Relaxed surfaces of NbCo2B4 (Immm)

Miller indices refer to the conventional cell with roughly a = 3.1 Å, b = 3.1 Å, c = 12.5 Å. A slab's termination, or an adsorbate's site, needn't be the most stable one. Unless it was free, the lattice is the bulk crystal's, which may come from another functional.

A (010) slab (24 B, 12 Co and 6 Nb atoms), relaxed in r2SCAN:
42
Lattice="3.0323 0 0 0 12.3987 0 0 0 22.5805" pbc="T T F"
Nb 0 0 7.41
B 0 5.253 7.415
B 0 7.146 7.415
B 1.516 4.378 7.515
B 1.516 8.02 7.515
Co 1.516 2.397 7.569
Co 1.516 10.001 7.569
B 1.516 0.91 8.909
B 0 1.896 8.873
Nb 1.516 6.199 8.948
B 0 10.502 8.873
B 1.516 11.489 8.909
Co 0 3.913 9
Co 0 8.485 9
Nb 0 0 10.48
Co 1.516 2.306 10.488
B 1.516 4.314 10.543
B 0 5.262 10.543
B 0 7.137 10.543
B 1.516 8.085 10.543
Co 1.516 10.093 10.488
B 1.516 0.937 12.038
B 0 1.886 12.037
B 0 10.513 12.037
B 1.516 11.461 12.038
Co 0 3.893 12.093
Nb 1.516 6.199 12.1
Co 0 8.505 12.093
Nb 0 0 13.632
Co 1.516 2.286 13.58
Co 1.516 10.113 13.58
B 1.516 4.303 13.708
B 0 5.29 13.672
B 0 7.109 13.672
B 1.516 8.096 13.708
Co 0 3.802 15.011
Co 0 8.597 15.011
B 0 1.821 15.066
B 0 10.578 15.066
B 1.516 0.947 15.166
Nb 1.516 6.199 15.171
B 1.516 11.452 15.166

A (010) slab with F added as an adsorbate (48 B, 24 Co, 1 F and 12 Nb atoms), relaxed in r2SCAN with the first 42 atoms held:
85
Lattice="6.0647 0 0 0 12.3987 0 0 0 22.5805" pbc="T T F"
Nb 0 0 6.16
Nb 3.032 0 6.16
B 0 5.253 6.165
B 3.032 5.253 6.165
B 0 7.146 6.165
B 3.032 7.146 6.165
Co 1.516 2.397 6.319
Co 4.548 2.397 6.319
B 1.516 4.378 6.265
B 4.548 4.378 6.265
B 1.516 8.02 6.265
B 4.548 8.02 6.265
Co 1.516 10.001 6.319
Co 4.548 10.001 6.319
B 0 1.896 7.623
B 3.032 1.896 7.623
B 0 10.502 7.623
B 3.032 10.502 7.623
B 1.516 0.91 7.659
B 4.548 0.91 7.659
Nb 1.516 6.199 7.698
Nb 4.548 6.199 7.698
B 1.516 11.489 7.659
B 4.548 11.489 7.659
Co 0 3.913 7.75
Co 3.032 3.913 7.75
Co 0 8.485 7.75
Co 3.032 8.485 7.75
Nb 0 0 9.23
Nb 3.032 0 9.23
Co 1.516 2.306 9.238
Co 4.548 2.306 9.238
Co 1.516 10.093 9.238
Co 4.548 10.093 9.238
B 1.516 4.314 9.293
B 4.548 4.314 9.293
B 0 5.262 9.293
B 3.032 5.262 9.293
B 0 7.137 9.293
B 3.032 7.137 9.293
B 1.516 8.085 9.293
B 4.548 8.085 9.293
B 1.517 0.939 10.783
B 4.548 0.939 10.783
B 0 1.888 10.784
B 3.032 1.887 10.783
Co 0 3.897 10.848
Co 3.032 3.896 10.842
Co 0 8.502 10.848
Co 3.032 8.503 10.843
B 0 10.511 10.784
B 3.032 10.511 10.783
B 1.517 11.459 10.783
B 4.548 11.459 10.783
Nb 1.521 6.199 10.858
Nb 4.543 6.199 10.858
Co 1.527 2.277 12.33
Co 4.538 2.277 12.33
Co 1.527 10.121 12.33
Co 4.538 10.121 12.33
Nb 0 0 12.367
Nb 3.032 0 12.364
B 0 5.296 12.422
B 3.032 5.295 12.425
B 0 7.103 12.422
B 3.032 7.103 12.425
B 1.522 4.31 12.464
B 4.542 4.31 12.464
B 1.523 8.089 12.464
B 4.542 8.089 12.464
Co 0 3.746 13.679
Co 3.032 3.794 13.749
Co 3.032 8.605 13.749
Co 0 8.653 13.678
B 0 1.8 13.797
B 3.032 1.815 13.811
B 0 10.598 13.798
B 3.032 10.584 13.812
B 1.52 0.929 13.916
B 4.545 0.929 13.916
B 1.52 11.47 13.916
B 4.545 11.47 13.916
Nb 1.486 6.199 13.971
Nb 4.578 6.199 13.971
F 0 6.201 15.497

A (010) slab with F added as an adsorbate (48 B, 24 Co, 1 F and 12 Nb atoms), relaxed in r2SCAN with the first 42 atoms held:
85
Lattice="6.0647 0 0 0 12.3987 0 0 0 22.5805" pbc="T T F"
Nb 0 0 6.16
Nb 3.032 0 6.16
B 0 5.253 6.165
B 3.032 5.253 6.165
B 0 7.146 6.165
B 3.032 7.146 6.165
Co 1.516 2.397 6.319
Co 4.548 2.397 6.319
B 1.516 4.378 6.265
B 4.548 4.378 6.265
B 1.516 8.02 6.265
B 4.548 8.02 6.265
Co 1.516 10.001 6.319
Co 4.548 10.001 6.319
B 0 1.896 7.623
B 3.032 1.896 7.623
B 0 10.502 7.623
B 3.032 10.502 7.623
B 1.516 0.91 7.659
B 4.548 0.91 7.659
Nb 1.516 6.199 7.698
Nb 4.548 6.199 7.698
B 1.516 11.489 7.659
B 4.548 11.489 7.659
Co 0 3.913 7.75
Co 3.032 3.913 7.75
Co 0 8.485 7.75
Co 3.032 8.485 7.75
Nb 0 0 9.23
Nb 3.032 0 9.23
Co 1.516 2.306 9.238
Co 4.548 2.306 9.238
Co 1.516 10.093 9.238
Co 4.548 10.093 9.238
B 1.516 4.314 9.293
B 4.548 4.314 9.293
B 0 5.262 9.293
B 3.032 5.262 9.293
B 0 7.137 9.293
B 3.032 7.137 9.293
B 1.516 8.085 9.293
B 4.548 8.085 9.293
B 1.516 0.94 10.782
B 4.548 0.94 10.787
B 0 1.888 10.784
B 3.032 1.888 10.784
Co 0.001 3.895 10.844
Co 3.032 3.895 10.844
Nb 1.516 6.199 10.839
Co 0 8.504 10.844
Co 3.032 8.504 10.844
B 0 10.511 10.784
B 3.032 10.511 10.784
B 1.516 11.459 10.782
B 4.548 11.458 10.787
Nb 4.548 6.199 10.871
Co 1.516 2.283 12.324
Co 4.548 2.281 12.333
Co 1.516 10.115 12.324
Co 4.548 10.118 12.334
Nb 0.001 0 12.369
Nb 3.031 0 12.369
B 1.516 4.312 12.446
B 3.04 5.299 12.429
B 6.057 5.299 12.429
B 3.04 7.1 12.429
B 6.057 7.1 12.429
B 1.516 8.087 12.447
B 4.548 4.313 12.474
B 4.548 8.085 12.474
Co 0.004 3.783 13.726
Co 3.029 3.783 13.726
Co 0.003 8.615 13.727
Co 3.03 8.615 13.727
B 3.034 1.811 13.803
B 6.063 1.811 13.803
B 3.034 10.588 13.804
B 6.063 10.588 13.804
B 1.516 0.94 13.909
B 4.548 0.931 13.916
Nb 1.516 6.199 13.9
B 1.516 11.458 13.909
B 4.548 11.468 13.916
Nb 4.548 6.199 14.118
F 4.548 6.195 15.999
